Relaxed point defects in CeZr2N4 (Pnma)

Each is one defect in a periodic cell, named by the atoms that it adds and removes. Nearby atoms may have rearranged, and its site needn't be the most stable one. Unless it was free, the lattice is the bulk crystal's, which may come from another functional.

One N vacancy (Ce16N63Zr32, net moment 2.4 μB), relaxed in r2SCAN:
111
Lattice="-9.6674 -6.5674 0 9.6674 -6.5674 0 0 19.7023 11.4688" pbc="T T T"
N 6.126 -5.746 0.228
N -3.571 -9.087 0.257
N -3.559 -5.746 0.253
N -3.571 -2.406 0.257
N -0.78 -9.066 0.929
N -0.79 -5.746 0.944
N -0.78 -2.426 0.929
N -0.776 0.821 0.944
Zr 4.1 -5.746 1.225
Zr -8.887 -4.107 1.21
Zr 0.78 -0.819 1.21
Zr 0.763 -7.381 1.251
Zr -5.569 -5.746 1.272
Zr 0.763 -4.112 1.251
Zr -5.588 -2.464 1.313
Zr 4.08 -2.461 1.313
Ce -2.458 -7.383 1.737
Ce -2.458 -4.11 1.737
Ce 7.248 -4.113 1.791
Ce -2.42 -0.812 1.791
N 2.038 -5.746 1.997
N -7.625 -2.467 2.032
N 2.042 -2.459 2.032
N 2.048 0.821 2.046
N -4.946 -4.1 2.429
N 4.656 -4.117 2.45
N -5.012 -0.809 2.45
N 4.722 -0.826 2.429
N -0.163 -4.092 3.278
N -0.136 -0.814 3.3
N 9.504 -0.834 3.278
N -0.136 2.456 3.3
N -2.785 -2.443 3.688
N -2.767 0.821 3.666
N 6.873 0.821 3.721
N -2.785 4.085 3.688
Ce 2.39 -4.118 3.997
Ce -7.277 -0.807 3.997
Ce 2.331 -0.834 3.992
Ce 2.331 2.476 3.992
Zr 8.957 0.821 4.418
Zr -0.735 -2.468 4.466
Zr -4.07 -0.824 4.514
Zr 5.618 -0.829 4.492
Zr -0.73 0.821 4.478
Zr -4.07 2.466 4.514
Zr 5.618 2.471 4.492
Zr -0.735 4.109 4.466
N 4.025 0.821 4.73
N -5.569 0.821 4.823
N -5.579 4.122 4.818
N 4.089 4.087 4.818
N 1.289 -2.438 5.429
N 1.316 0.821 5.445
N 1.289 4.08 5.429
N 1.287 7.388 5.409
N -1.293 -0.804 6.099
N -1.293 2.445 6.099
N -1.297 5.729 6.059
N -1.297 9.048 6.059
N 5.506 2.348 6.7
N -4.112 2.49 6.655
N 5.556 5.719 6.655
N -4.162 5.862 6.7
Zr -5.723 7.388 6.787
Zr 0.716 2.471 7.041
Zr -5.64 4.111 6.973
Zr 4.027 4.099 6.973
Zr -8.951 5.738 7.041
Zr 0.732 5.741 7.026
Zr 4.028 7.388 6.972
Zr 0.732 9.036 7.026
Ce -2.327 7.388 7.348
Ce -2.409 4.109 7.496
Ce 7.279 7.388 7.454
Ce -2.409 10.667 7.496
N 2.771 5.738 7.82
N 2.771 9.038 7.82
N 2.781 2.423 7.881
N -6.887 5.787 7.881
N 0.162 4.108 8.211
N 0.131 7.388 8.187
N 0.162 10.668 8.211
N 0.166 13.956 8.247
N 5.01 7.388 8.954
N -4.671 10.66 8.99
N 4.997 10.684 8.99
N -2.098 5.754 9.341
N -2.098 9.023 9.341
N 7.593 9.043 9.38
N -2.074 12.301 9.38
Ce 2.368 7.388 9.742
Ce -7.189 10.654 9.747
Ce 2.478 10.69 9.747
Ce 2.249 13.956 9.723
Zr -0.886 7.388 10.24
Zr 5.533 8.992 10.153
Zr -0.777 10.666 10.236
Zr 8.89 10.678 10.236
Zr -4.134 12.352 10.153
Zr -4.043 9.181 10.317
Zr 5.624 12.163 10.317
Zr -0.897 13.956 10.273
N 0.699 5.771 10.539
N 0.699 9.006 10.539
N 0.691 12.318 10.573
N 0.691 15.593 10.573
N 3.522 9.028 11.12
N -6.145 12.316 11.12
N 3.566 12.339 11.061
N 3.566 15.572 11.061
